Relaxed point defects in Sr2Ta2O7 (Cmcm)

Each is one defect in a periodic cell, named by the atoms that it adds and removes. Nearby atoms may have rearranged, and its site needn't be the most stable one. Unless it was free, the lattice is the bulk crystal's, which may come from another functional.

Ta in place of one O atom (O55Sr16Ta17, charge +3, atomic moments summing to 1.4 μB), loosely relaxed in r2SCAN:
88
Lattice="-7.9158 0 5.7017 -7.9158 0 -5.7017 -5.9369 -13.6579 0" pbc="T T T"
O -13.704 -13.457 -5.519
O -9.867 -1.307 -4.471
Sr -9.942 -5.796 -4.332
Ta -7.892 -1.503 -4.253
Sr -11.734 -12.231 -4.235
O -11.902 -9.606 -4.106
Ta -13.794 -9.378 -4.097
O -13.996 -11.009 -3.002
O -9.771 -10.972 -2.979
O -13.985 -7.96 -2.942
O -9.862 -8.049 -2.927
O -7.993 -2.74 -2.87
O -11.798 -2.742 -2.849
O -11.674 -0.035 -2.834
O -8.067 -0.045 -2.763
O -11.788 -5.666 -2.723
O -7.981 -5.557 -2.749
O -11.85 -12.392 -1.668
O -5.918 -4.045 -1.621
O -13.841 -4.124 -1.542
Sr -13.736 -1.544 -1.466
Sr -5.859 -1.431 -1.455
Ta -13.806 -12.213 -1.403
Ta -17.746 -12.139 -1.439
Ta -9.865 -12.102 -1.431
Sr -11.887 -7.807 -1.413
Ta -11.828 -4.366 -1.381
Ta -3.976 -4.409 -1.388
Ta -7.893 -4.261 -1.404
Sr -9.91 -1.452 -1.432
Sr -8.138 -7.491 -1.34
O -9.876 -4.018 -1.278
O -15.795 -12.291 -1.238
Ta -6.781 -10.053 -1.189
Sr -15.821 -7.789 -1.209
O -7.857 -12.01 -1.138
O -13.642 -10.811 -0.056
O -5.916 -8.505 -0.125
O -11.994 -2.69 -0.061
O -4.069 -2.689 -0.064
O -15.702 -2.566 -0.135
O -7.759 -2.575 -0.149
O -17.902 -13.616 0.007
O -9.935 -13.594 -0.01
O -17.993 -10.893 -0.036
O -10.195 -10.865 -0.041
O -4.121 -5.651 -0.025
O -15.781 -5.562 0.03
O -11.879 -5.595 -0.005
O -7.822 -5.487 0.013
O -13.71 -13.519 0.075
O -17.927 -7.981 0.072
O -9.995 -7.953 0.122
O -13.765 -7.859 0.303
O -7.868 -9.773 0.867
O -15.841 -9.568 1.104
O -9.872 -1.328 1.173
Sr -15.853 -12.255 1.386
Sr -11.81 -12.18 1.396
Ta -13.835 -9.358 1.372
Ta -17.765 -9.289 1.393
Ta -9.861 -9.322 1.383
Ta -11.836 -1.506 1.427
Ta -7.907 -1.524 1.423
Ta -3.942 -1.5 1.425
Sr -7.928 -12.317 1.461
Sr -9.881 -5.809 1.477
Sr -13.834 -5.539 1.5
O -13.83 -1.244 1.61
O -5.932 -1.211 1.599
O -11.864 -9.498 1.676
Sr -5.949 -5.567 1.655
O -14.07 -11.058 2.74
O -9.745 -10.998 2.72
O -9.644 -8.143 2.792
O -11.749 -2.754 2.849
O -7.991 -2.792 2.802
O -8.217 -0.084 2.882
O -11.628 -0.008 2.882
O -11.837 -5.72 2.973
O -7.988 -5.659 3.022
O -14.157 -8.543 3.101
O -11.823 -12.438 4.029
Sr -11.816 -7.939 4.139
Ta -13.712 -12.428 4.267
Ta -7.918 -4.352 4.325
Sr -9.958 -1.562 4.288
O -9.913 -4.104 4.457

Ta in place of one O atom (O55Sr16Ta17, charge +5), loosely relaxed in r2SCAN:
88
Lattice="-7.9158 0 5.7017 -7.9158 0 -5.7017 -5.9369 -13.6579 0" pbc="T T T"
O -13.716 -13.383 -5.474
Sr -9.97 -5.782 -4.41
O -9.871 -1.276 -4.429
Sr -11.699 -12.289 -4.197
Ta -7.893 -1.491 -4.243
Ta -13.755 -9.411 -4.039
O -11.874 -9.675 -3.908
O -13.992 -7.887 -3.08
O -9.898 -7.986 -2.997
O -14.064 -10.942 -2.935
O -9.648 -10.891 -2.858
O -17.649 -13.641 -2.829
O -11.787 -5.621 -2.77
O -7.997 -5.507 -2.816
O -11.798 -2.704 -2.801
O -8.001 -2.69 -2.845
O -13.968 -13.652 -2.736
O -5.92 -4.024 -1.659
O -11.842 -12.31 -1.622
Sr -11.918 -7.771 -1.478
O -13.84 -4.124 -1.524
Sr -5.85 -1.45 -1.453
Ta -13.816 -12.227 -1.365
Ta -17.735 -12.133 -1.42
Ta -9.874 -12.12 -1.416
Sr -8.233 -7.417 -1.43
Ta -11.81 -4.377 -1.388
Ta -3.987 -4.413 -1.417
Ta -7.886 -4.263 -1.438
Sr -13.715 -1.583 -1.449
Sr -9.914 -1.458 -1.431
Sr -15.834 -7.764 -1.264
O -9.867 -4.018 -1.251
O -15.798 -12.29 -1.203
Ta -6.848 -10.057 -1.199
O -7.809 -11.948 -1.094
O -5.483 -9.097 -0.26
O -4.176 -5.7 -0.097
O -11.867 -5.646 -0.053
O -7.738 -2.604 -0.129
O -15.713 -2.542 -0.119
O -17.906 -13.644 -0.004
O -9.915 -13.629 -0.023
O -18.017 -10.951 0.046
O -13.647 -10.82 0.012
O -17.962 -8.04 0.019
O -15.784 -5.588 0.003
O -7.784 -5.507 -0.039
O -11.999 -2.739 -0.006
O -4.092 -2.731 -0.002
O -13.704 -13.52 0.096
O -10.107 -10.929 0.07
O -10.019 -8.039 0.066
O -13.781 -7.866 0.296
O -7.653 -9.801 0.671
O -15.867 -9.579 1.082
O -9.87 -1.319 1.184
Ta -13.941 -9.354 1.34
Sr -15.87 -12.268 1.397
Sr -11.808 -12.222 1.407
Ta -17.816 -9.288 1.384
Ta -10.03 -9.336 1.398
Sr -9.851 -5.807 1.411
Sr -13.828 -5.426 1.436
Ta -7.906 -1.56 1.41
Ta -11.833 -1.522 1.421
Ta -3.947 -1.506 1.437
Sr -7.973 -12.312 1.487
Sr -5.946 -5.335 1.634
O -13.829 -1.234 1.614
O -5.941 -1.203 1.621
O -11.911 -9.46 1.743
O -9.631 -8.113 2.729
O -14.071 -11.064 2.819
O -9.706 -10.931 2.787
O -7.985 -2.8 2.806
O -17.578 -13.604 2.885
O -11.822 -5.658 2.897
O -11.754 -2.699 2.899
O -8.249 -0.121 2.928
O -7.987 -5.631 2.995
O -14.283 -8.582 3.122
O -11.848 -12.403 4.047
Sr -11.789 -7.852 4.038
Ta -13.703 -12.521 4.246
Ta -7.929 -4.358 4.324
Sr -9.977 -1.599 4.318
O -9.925 -4.114 4.493

Ta in place of one O atom (O55Sr16Ta17, charge +7), loosely relaxed in r2SCAN:
88
Lattice="-7.9158 0 5.7017 -7.9158 0 -5.7017 -5.9369 -13.6579 0" pbc="T T T"
O -13.622 -13.551 -5.529
Sr -9.953 -5.683 -4.466
O -9.841 -1.228 -4.385
O -11.907 -9.615 -4.269
Ta -13.804 -9.51 -4.251
Sr -11.753 -12.321 -4.23
Ta -7.865 -1.523 -4.228
O -13.977 -7.92 -3.366
O -10.03 -7.928 -3.149
O -14.13 -10.809 -2.972
O -17.625 -13.558 -2.853
O -13.844 -13.532 -2.772
O -11.796 -5.565 -2.83
O -7.976 -5.468 -2.845
O -11.778 -2.641 -2.708
O -7.98 -2.603 -2.732
O -9.09 -10.48 -2.264
O -11.789 -12.013 -1.627
Sr -12.043 -7.745 -1.617
O -5.903 -3.988 -1.597
Ta -7.352 -10.159 -1.467
O -13.825 -4.122 -1.464
Ta -13.788 -12.208 -1.354
Ta -17.704 -12.111 -1.4
Sr -15.796 -7.79 -1.443
Sr -8.489 -7.351 -1.433
Ta -11.797 -4.39 -1.401
Ta -3.965 -4.389 -1.429
Ta -7.871 -4.258 -1.441
Sr -13.728 -1.599 -1.388
Sr -9.888 -1.46 -1.368
Sr -5.856 -1.489 -1.408
Ta -9.88 -12.162 -1.294
O -9.858 -4.026 -1.265
O -15.742 -12.288 -1.218
O -7.766 -12.188 -0.998
O -5.706 -10.728 -0.315
O -17.931 -7.998 -0.163
O -4.154 -5.726 -0.156
O -9.965 -13.644 -0.067
O -15.776 -5.685 -0.06
O -11.861 -5.69 -0.106
O -7.817 -5.522 -0.062
O -7.758 -2.622 -0.064
O -10.272 -8.124 0.017
O -15.706 -2.665 -0.011
O -11.91 -0.04 -0.015
O -13.619 -13.493 0.054
O -13.678 -10.774 0.054
O -11.938 -2.789 0.096
O -4.019 -2.765 0.082
O -17.891 -11.047 0.226
O -9.97 -11 0.314
O -7.601 -9.301 0.287
O -13.78 -7.871 0.308
O -15.896 -9.515 1.085
Ta -17.84 -9.181 1.198
Ta -13.985 -9.347 1.328
O -9.821 -1.229 1.311
Sr -15.852 -12.276 1.371
Ta -10.205 -9.302 1.427
Sr -9.877 -5.765 1.406
Sr -13.834 -5.335 1.357
Ta -11.816 -1.51 1.428
Sr -11.825 -12.267 1.502
Sr -7.968 -12.323 1.546
Sr -5.946 -5.341 1.541
Ta -7.869 -1.581 1.468
Ta -3.92 -1.531 1.495
O -13.793 -1.254 1.64
O -5.896 -1.224 1.617
O -12.035 -9.469 1.921
O -9.723 -8.025 2.672
O -17.633 -13.325 2.838
O -14.156 -11.129 2.849
O -9.67 -10.8 2.944
O -11.858 -5.601 2.858
O -7.948 -5.639 2.937
O -7.953 -2.8 2.86
O -11.731 -2.556 3.013
O -7.999 -0.133 3.001
O -14.481 -8.667 3.287
Sr -11.886 -7.791 4.017
O -11.773 -12.394 4.091
Ta -13.637 -12.489 4.319
Ta -7.906 -4.414 4.304
Sr -9.888 -1.587 4.362
O -9.9 -4.129 4.47

Ta in place of one O atom (O55Sr16Ta17, charge -1), loosely relaxed in r2SCAN:
88
Lattice="-7.9158 0 5.7017 -7.9158 0 -5.7017 -5.9369 -13.6579 0" pbc="T T T"
O -9.887 -1.29 -4.527
Sr -11.858 -12.19 -4.262
Sr -9.877 -5.787 -4.346
Ta -7.912 -1.497 -4.286
Ta -13.838 -9.319 -4.171
O -11.846 -9.526 -4.003
O -13.864 -7.715 -3.205
O -13.996 -10.967 -2.902
O -9.769 -10.981 -2.925
O -9.81 -8.009 -2.902
O -11.678 -0.024 -2.857
O -11.735 -5.601 -2.752
O -8.113 -2.757 -2.84
O -11.724 -2.732 -2.835
O -8.065 -0.052 -2.823
O -7.993 -5.608 -2.738
O -13.855 -4.097 -1.683
O -11.873 -12.376 -1.647
O -5.932 -4.036 -1.621
Sr -11.904 -7.81 -1.535
Ta -13.848 -12.192 -1.441
Ta -9.86 -12.151 -1.416
Ta -17.836 -12.149 -1.426
Sr -15.794 -7.823 -1.449
Ta -11.86 -4.338 -1.376
Ta -7.905 -4.281 -1.413
Ta -3.97 -4.306 -1.404
Sr -13.845 -1.461 -1.437
Sr -9.896 -1.45 -1.425
Sr -5.923 -1.404 -1.422
Sr -8.074 -7.64 -1.269
O -7.952 -12.466 -1.213
O -15.829 -12.385 -1.223
O -9.898 -4.086 -1.161
O -13.7 -10.851 -0.09
O -15.687 -2.718 -0.08
O -12.036 -2.69 -0.076
O -4.077 -2.672 -0.078
O -7.771 -2.642 -0.125
O -17.969 -13.652 0.029
O -13.688 -13.604 0.034
O -10.101 -13.636 0.028
O -17.946 -10.933 0.036
O -9.969 -10.915 0.035
O -15.713 -5.64 -0.034
O -11.999 -5.61 -0.033
O -4.096 -5.572 -0.025
O -7.79 -5.529 -0.002
O -17.79 -7.982 0.102
O -13.808 -7.995 0.082
O -10.025 -7.96 0.103
O -15.618 -0.043 0.076
O -5.88 -11.043 0.234
O -15.832 -9.602 1.212
O -9.903 -1.313 1.17
Ta -13.85 -9.407 1.34
Sr -15.859 -12.228 1.394
Sr -11.856 -12.178 1.42
Sr -7.923 -12.17 1.412
Sr -9.911 -5.763 1.371
Ta -11.874 -1.492 1.43
Ta -7.924 -1.495 1.436
Ta -3.949 -1.473 1.435
O -11.878 -9.581 1.506
O -7.94 -9.463 1.471
Ta -17.788 -9.295 1.453
Ta -9.905 -9.272 1.453
Sr -13.86 -5.92 1.562
Sr -5.939 -5.38 1.641
O -5.932 -1.351 1.633
O -13.85 -1.359 1.676
O -13.953 -11.053 2.6
O -9.807 -10.964 2.783
O -9.885 -7.988 2.805
O -8.078 -2.802 2.826
O -8.079 -0.095 2.809
O -11.734 -0.033 2.845
O -13.899 -8.202 2.924
O -11.806 -5.601 2.943
O -11.683 -2.739 2.872
O -8.041 -5.637 2.964
O -11.826 -12.454 4.047
Ta -13.845 -12.309 4.266
Sr -11.729 -7.669 4.32
Ta -7.922 -4.357 4.318
Sr -9.895 -1.478 4.277
Ta -13.904 -9.782 4.381
O -9.897 -4.108 4.529

Ta in place of one O atom (O55Sr16Ta17, charge -3), loosely relaxed in r2SCAN:
88
Lattice="-7.9158 0 5.7017 -7.9158 0 -5.7017 -5.9369 -13.6579 0" pbc="T T T"
O -13.828 -13.442 -5.393
O -9.883 -1.271 -4.359
Sr -11.802 -12.209 -4.267
Sr -9.882 -5.789 -4.295
Ta -7.92 -1.49 -4.258
Ta -13.867 -9.495 -4.152
O -11.844 -9.571 -4.089
O -13.863 -11.123 -3.095
O -9.77 -10.933 -2.899
O -13.862 -7.985 -2.938
O -9.895 -7.976 -2.919
O -7.97 -2.831 -2.914
O -11.795 -0.003 -2.886
O -11.851 -5.635 -2.79
O -7.924 -5.597 -2.757
O -11.802 -2.718 -2.76
O -7.952 -0.181 -2.656
O -15.853 -12.299 -1.478
O -11.858 -12.322 -1.528
Sr -13.83 -1.507 -1.463
Ta -17.83 -12.167 -1.408
Ta -13.86 -12.239 -1.408
Ta -9.882 -12.169 -1.415
Sr -15.814 -7.781 -1.411
Sr -11.894 -7.838 -1.429
Sr -8.07 -7.637 -1.396
Ta -11.879 -4.359 -1.42
Ta -7.914 -4.293 -1.391
Ta -3.965 -4.278 -1.427
O -13.838 -4.135 -1.416
O -5.956 -4.063 -1.405
Sr -9.921 -1.455 -1.407
Sr -5.923 -1.431 -1.428
O -7.97 -12.547 -1.334
O -9.893 -4.092 -1.337
O -7.902 -2.588 -0.181
O -13.844 -10.816 -0.108
O -11.872 -5.658 -0.061
O -15.811 -2.579 -0.15
O -5.916 -8.173 0.003
O -15.829 -5.572 -0.043
O -7.901 -5.571 -0.009
O -3.987 -5.577 -0.042
O -11.935 -2.741 -0.037
O -3.943 -2.705 -0.046
O -11.816 -0.019 -0.005
O -4.078 -0.015 0.004
O -13.844 -13.547 0.089
O -17.846 -10.96 0.077
O -9.901 -10.956 0.075
O -17.798 -8.005 0.089
O -9.921 -8.009 0.093
O -13.859 -7.924 0.089
O -15.83 -9.546 1.328
O -11.887 -9.542 1.333
Ta -13.861 -9.341 1.343
Sr -7.997 -12.217 1.421
Sr -5.926 -5.935 1.436
Sr -13.872 -5.814 1.423
Sr -9.904 -5.817 1.419
Ta -11.86 -1.486 1.413
Ta -3.98 -1.486 1.434
O -9.917 -1.41 1.432
Ta -7.926 -1.449 1.43
Sr -15.823 -12.198 1.455
Sr -11.888 -12.198 1.468
Ta -17.822 -9.307 1.457
Ta -9.904 -9.32 1.46
O -5.918 -1.381 1.506
O -13.881 -1.28 1.452
O -7.949 -9.577 1.558
O -13.864 -11.003 2.694
O -17.809 -13.644 2.807
O -10.007 -10.935 2.794
O -9.881 -7.982 2.783
O -7.968 -0.038 2.791
O -13.855 -8.119 2.864
O -11.885 -5.556 2.89
O -7.926 -5.642 2.916
O -7.927 -2.785 2.881
O -11.91 -2.683 2.965
O -11.828 -12.599 4.237
Ta -7.917 -4.308 4.228
Sr -9.913 -1.482 4.237
Sr -11.72 -7.606 4.279
O -9.905 -4.125 4.321
Ta -13.849 -12.282 4.393
Ta -13.829 -9.742 4.362

Ta in place of one O atom (O55Sr16Ta17, charge +2, atomic moments summing to 0.7 μB), loosely relaxed in r2SCAN:
88
Lattice="-7.9158 0 5.7017 -7.9158 0 -5.7017 -5.9369 -13.6579 0" pbc="T T T"
O -13.693 -13.514 -5.537
O -9.866 -1.309 -4.477
Sr -11.753 -12.227 -4.252
Sr -9.925 -5.795 -4.307
Ta -7.893 -1.495 -4.268
Ta -13.771 -9.41 -4.161
O -11.88 -9.601 -4.128
O -13.979 -11.026 -3.015
O -9.777 -10.977 -2.984
O -9.853 -8.056 -2.909
O -13.999 -8.029 -2.925
O -11.799 -2.745 -2.857
O -7.982 -2.739 -2.87
O -8.072 -0.052 -2.759
O -11.663 -0.041 -2.836
O -11.818 -5.681 -2.729
O -7.958 -5.553 -2.741
O -11.855 -12.408 -1.682
O -5.915 -4.042 -1.595
O -13.844 -4.108 -1.518
Sr -13.772 -1.501 -1.461
Ta -13.811 -12.201 -1.41
Ta -17.754 -12.137 -1.445
Ta -9.881 -12.102 -1.429
Sr -11.905 -7.824 -1.409
Ta -11.844 -4.36 -1.404
Ta -3.972 -4.4 -1.387
Ta -7.899 -4.242 -1.401
Sr -9.905 -1.45 -1.431
Sr -5.875 -1.426 -1.449
Sr -8.115 -7.473 -1.311
O -9.885 -4.023 -1.318
O -15.789 -12.295 -1.235
Sr -15.808 -7.804 -1.205
O -7.879 -12.017 -1.139
Ta -6.782 -10.08 -1.148
O -13.634 -10.793 -0.073
O -10.233 -10.849 -0.06
O -5.975 -8.346 -0.062
O -11.986 -2.676 -0.075
O -4.047 -2.675 -0.082
O -15.707 -2.6 -0.122
O -7.779 -2.562 -0.15
O -17.901 -13.607 0.012
O -9.945 -13.583 0.001
O -17.969 -10.88 -0.043
O -15.787 -5.57 0.019
O -11.875 -5.582 -0.015
O -4.083 -5.642 -0.02
O -7.857 -5.465 0.024
O -13.703 -13.513 0.072
O -17.915 -7.972 0.086
O -10.011 -7.946 0.134
O -13.759 -7.851 0.332
O -7.91 -9.769 0.854
O -15.834 -9.562 1.109
O -9.873 -1.318 1.182
Sr -15.846 -12.261 1.39
Sr -11.83 -12.182 1.407
Ta -13.831 -9.362 1.402
Ta -17.754 -9.29 1.4
Ta -9.859 -9.326 1.388
Ta -11.84 -1.505 1.424
Ta -7.909 -1.502 1.439
Ta -3.941 -1.497 1.422
Sr -7.91 -12.316 1.459
Sr -9.896 -5.813 1.493
Sr -13.836 -5.52 1.488
Sr -5.956 -5.774 1.586
O -13.823 -1.252 1.615
O -5.923 -1.225 1.586
O -11.865 -9.51 1.697
O -14.075 -11.067 2.701
O -9.727 -11.001 2.708
O -9.655 -8.144 2.801
O -11.746 -2.767 2.836
O -7.996 -2.796 2.805
O -8.168 -0.093 2.884
O -11.627 -0.016 2.886
O -11.858 -5.723 2.978
O -7.965 -5.677 3.011
O -14.134 -8.542 3.125
O -11.793 -12.413 4.018
Sr -11.834 -7.936 4.172
Ta -13.711 -12.343 4.293
Ta -7.911 -4.359 4.307
Sr -9.933 -1.544 4.279
O -9.906 -4.108 4.425

Ta in place of one O atom (O55Sr16Ta17, charge +4, atomic moments summing to 0.7 μB), loosely relaxed in r2SCAN:
88
Lattice="-7.9158 0 5.7017 -7.9158 0 -5.7017 -5.9369 -13.6579 0" pbc="T T T"
O -13.732 -13.382 -5.477
O -9.87 -1.304 -4.455
Sr -9.95 -5.784 -4.335
Ta -7.892 -1.494 -4.259
Sr -11.719 -12.253 -4.222
O -11.899 -9.623 -4.06
Ta -13.772 -9.347 -4.041
O -14.01 -10.97 -2.973
O -9.772 -10.979 -2.975
O -9.874 -8.044 -2.927
O -13.982 -7.921 -2.931
O -11.817 -2.752 -2.858
O -7.974 -2.733 -2.89
O -7.969 -5.545 -2.774
O -11.694 -0.036 -2.831
O -11.796 -5.664 -2.726
O -8.056 -0.033 -2.742
O -11.857 -12.372 -1.642
O -5.916 -4.04 -1.629
O -13.837 -4.128 -1.511
Sr -13.723 -1.563 -1.481
Sr -5.855 -1.437 -1.471
Ta -13.812 -12.215 -1.395
Ta -17.749 -12.144 -1.43
Ta -9.865 -12.113 -1.429
Sr -11.886 -7.782 -1.395
Sr -8.155 -7.439 -1.365
Ta -11.815 -4.371 -1.382
Ta -3.978 -4.414 -1.399
Ta -7.887 -4.261 -1.423
Sr -9.913 -1.458 -1.441
O -9.869 -4.012 -1.309
O -15.802 -12.277 -1.234
O -7.861 -12.025 -1.167
Ta -6.81 -10.022 -1.166
Sr -15.829 -7.753 -1.199
O -7.76 -2.574 -0.168
O -15.715 -2.525 -0.158
O -5.818 -8.579 -0.126
O -11.981 -2.691 -0.068
O -4.07 -2.697 -0.064
O -17.884 -13.607 0.006
O -9.93 -13.603 -0.015
O -18.018 -10.888 -0.041
O -10.171 -10.879 -0.017
O -13.642 -10.813 -0.013
O -4.127 -5.659 -0.04
O -11.846 -5.608 -0.012
O -15.791 -5.544 0.036
O -7.817 -5.476 0.002
O -13.728 -13.51 0.089
O -17.933 -7.991 0.079
O -9.962 -8.006 0.125
O -13.774 -7.852 0.331
O -7.678 -9.908 0.71
O -15.854 -9.587 1.101
O -9.873 -1.332 1.182
Sr -15.852 -12.274 1.396
Sr -11.811 -12.223 1.391
Ta -13.909 -9.364 1.361
Ta -9.983 -9.357 1.413
Ta -17.796 -9.293 1.404
Ta -11.836 -1.514 1.418
Ta -7.906 -1.543 1.398
Ta -3.944 -1.509 1.42
Sr -7.946 -12.337 1.476
Sr -9.857 -5.826 1.476
Sr -13.821 -5.452 1.469
Sr -5.942 -5.462 1.648
O -13.832 -1.232 1.579
O -5.937 -1.21 1.584
O -11.881 -9.461 1.715
O -9.732 -10.998 2.713
O -14.027 -11.046 2.813
O -9.617 -8.17 2.787
O -11.768 -2.752 2.842
O -7.969 -2.808 2.78
O -8.23 -0.11 2.895
O -11.652 -0.007 2.877
O -11.836 -5.711 2.951
O -7.974 -5.653 3.026
O -14.208 -8.575 3.119
O -11.835 -12.456 4.036
Sr -11.802 -7.887 4.13
Ta -13.722 -12.488 4.253
Ta -7.921 -4.345 4.327
Sr -9.978 -1.58 4.282
O -9.916 -4.102 4.444

Ta in place of one O atom (O55Sr16Ta17, charge +6, atomic moments summing to 0.8 μB), loosely relaxed in r2SCAN:
88
Lattice="-7.9158 0 5.7017 -7.9158 0 -5.7017 -5.9369 -13.6579 0" pbc="T T T"
Sr -9.957 -5.698 -4.446
O -9.858 -1.225 -4.401
Sr -11.783 -12.313 -4.258
O -11.892 -9.61 -4.176
Ta -13.81 -9.506 -4.212
Ta -7.878 -1.504 -4.237
O -13.971 -7.905 -3.327
O -9.986 -7.925 -3.106
O -17.631 -13.552 -2.861
O -14.158 -10.803 -2.94
O -13.869 -13.526 -2.788
O -11.804 -5.55 -2.828
O -7.983 -5.476 -2.846
O -11.79 -2.626 -2.711
O -7.991 -2.602 -2.741
O -9.056 -10.577 -2.326
O -11.802 -12.025 -1.654
Sr -12.015 -7.728 -1.596
O -5.914 -3.999 -1.61
Ta -7.274 -10.254 -1.46
O -13.841 -4.11 -1.478
Ta -13.806 -12.193 -1.354
Ta -17.735 -12.104 -1.407
Sr -15.791 -7.79 -1.408
Sr -8.371 -7.399 -1.422
Ta -11.811 -4.366 -1.403
Ta -3.976 -4.394 -1.426
Ta -7.891 -4.266 -1.444
Sr -13.756 -1.558 -1.393
Sr -5.875 -1.487 -1.414
Sr -9.898 -1.442 -1.375
Ta -9.89 -12.167 -1.316
O -9.869 -4.01 -1.267
O -15.758 -12.301 -1.21
O -7.804 -12.283 -0.971
O -5.641 -10.729 -0.235
O -17.945 -8.006 -0.121
O -15.783 -5.673 -0.053
O -11.872 -5.662 -0.101
O -4.162 -5.729 -0.149
O -7.816 -5.518 -0.057
O -7.762 -2.624 -0.061
O -4.071 0 -0.07
O -13.622 -13.494 0.048
O -13.676 -10.756 0.019
O -10.213 -8.084 0.015
O -15.719 -2.665 -0.013
O -11.939 -0.033 -0.019
O -21.512 -13.573 0.144
O -11.961 -2.773 0.084
O -4.04 -2.77 0.08
O -17.895 -11.034 0.221
O -9.978 -11.001 0.28
O -7.59 -9.329 0.348
O -13.759 -7.848 0.341
O -15.881 -9.487 1.088
Ta -17.832 -9.192 1.245
O -9.838 -1.23 1.286
Sr -15.873 -12.271 1.365
Ta -13.965 -9.343 1.352
Ta -10.135 -9.3 1.399
Sr -9.873 -5.774 1.382
Sr -13.836 -5.347 1.369
Ta -11.831 -1.501 1.432
Sr -7.971 -12.313 1.546
Sr -11.846 -12.245 1.49
Ta -7.885 -1.566 1.469
Ta -3.938 -1.517 1.482
Sr -5.956 -5.347 1.556
O -5.911 -1.227 1.626
O -13.804 -1.262 1.653
O -11.973 -9.466 1.856
O -14.094 -11.133 2.737
O -9.708 -8.029 2.681
O -17.648 -13.366 2.825
O -9.643 -10.798 2.931
O -11.846 -5.607 2.858
O -7.966 -5.635 2.944
O -7.982 -2.798 2.855
O -11.733 -2.57 3.005
O -8.02 -0.13 2.985
O -14.369 -8.689 3.292
Sr -11.867 -7.812 4.004
O -11.781 -12.358 4.069
Ta -13.682 -12.446 4.302
Ta -7.922 -4.401 4.306
Sr -9.899 -1.564 4.359
O -9.913 -4.125 4.483

Ta in place of one Sr atom (O56Sr15Ta17, charge +3), relaxed in r2SCAN:
88
Lattice="-7.9158 0 5.7017 -7.9158 0 -5.7017 -5.9369 -13.6579 0" pbc="T T T"
Sr -11.828 -12.239 -4.279
O -11.895 -9.554 -4.282
Ta -13.855 -9.428 -4.28
Sr -9.913 -5.761 -4.277
Ta -7.927 -1.515 -4.277
O -9.897 -1.232 -4.276
O -13.847 -7.806 -3.071
O -12.411 -5.539 -2.968
O -13.797 -13.635 -2.88
O -9.887 -10.936 -2.902
O -13.875 -10.826 -2.851
O -9.941 -7.965 -2.928
O -4.011 -0.036 -2.851
O -11.789 -2.726 -2.791
O -8.011 -2.744 -2.79
O -7.905 -5.686 -2.708
O -5.937 -3.951 -1.631
Sr -7.91 -7.904 -1.457
O -15.829 -12.411 -1.439
O -7.913 -12.411 -1.421
O -11.876 -12.305 -1.436
Ta -13.851 -12.183 -1.395
Ta -17.81 -12.135 -1.432
Ta -9.894 -12.135 -1.422
Sr -15.825 -7.899 -1.404
Sr -11.882 -7.901 -1.399
Ta -11.929 -4.333 -1.429
O -9.894 -4.345 -1.441
Ta -7.853 -4.336 -1.428
Ta -4.012 -4.334 -1.424
Sr -9.908 -1.466 -1.426
Sr -13.836 -1.397 -1.416
Sr -5.92 -1.397 -1.437
O -13.853 -3.95 -1.224
O -11.882 -5.691 -0.156
O -15.822 -5.685 -0.145
O -15.927 -2.744 -0.063
O -8.018 -2.744 -0.052
O -3.876 -2.727 -0.061
O -9.949 -13.656 0.009
O -21.716 -13.635 0.027
O -17.796 -10.936 0.049
O -9.856 -10.917 0.038
O -5.965 -10.828 -0.001
O -13.854 -8.049 0.047
O -11.766 -2.781 -0.049
O -11.923 -0.035 0
O -7.865 -0.015 -0.021
O -13.877 -10.962 0.058
O -17.852 -7.966 0.073
O -9.857 -7.954 0.073
O -7.384 -5.541 0.108
O -4.493 -5.545 0.109
O -5.935 -7.807 0.216
Sr -15.855 -12.189 1.424
Sr -11.852 -12.194 1.423
Sr -7.956 -12.223 1.424
O -11.858 -9.552 1.417
O -15.846 -9.525 1.431
O -7.897 -9.516 1.427
Ta -17.806 -9.259 1.424
Ta -13.854 -9.305 1.424
Ta -9.897 -9.247 1.424
Ta -5.936 -6.176 1.425
Sr -13.847 -5.837 1.424
Sr -9.88 -5.752 1.42
Ta -11.857 -1.524 1.425
Ta -7.924 -1.534 1.424
Ta -3.958 -1.507 1.424
O -13.851 -1.437 1.423
O -5.947 -1.4 1.425
O -9.888 -1.223 1.425
O -7.386 -5.544 2.743
O -9.952 -13.656 2.841
O -13.87 -10.962 2.791
O -9.862 -10.917 2.81
O -13.846 -8.048 2.801
O -9.861 -7.955 2.774
O -11.767 -2.78 2.898
O -8.019 -2.744 2.9
O -7.863 -0.015 2.87
O -11.878 -5.688 3
Ta -13.851 -12.184 4.242
O -11.875 -12.306 4.293
Sr -11.881 -7.894 4.252
O -9.894 -4.34 4.291
Ta -7.854 -4.335 4.276
Sr -9.909 -1.466 4.275
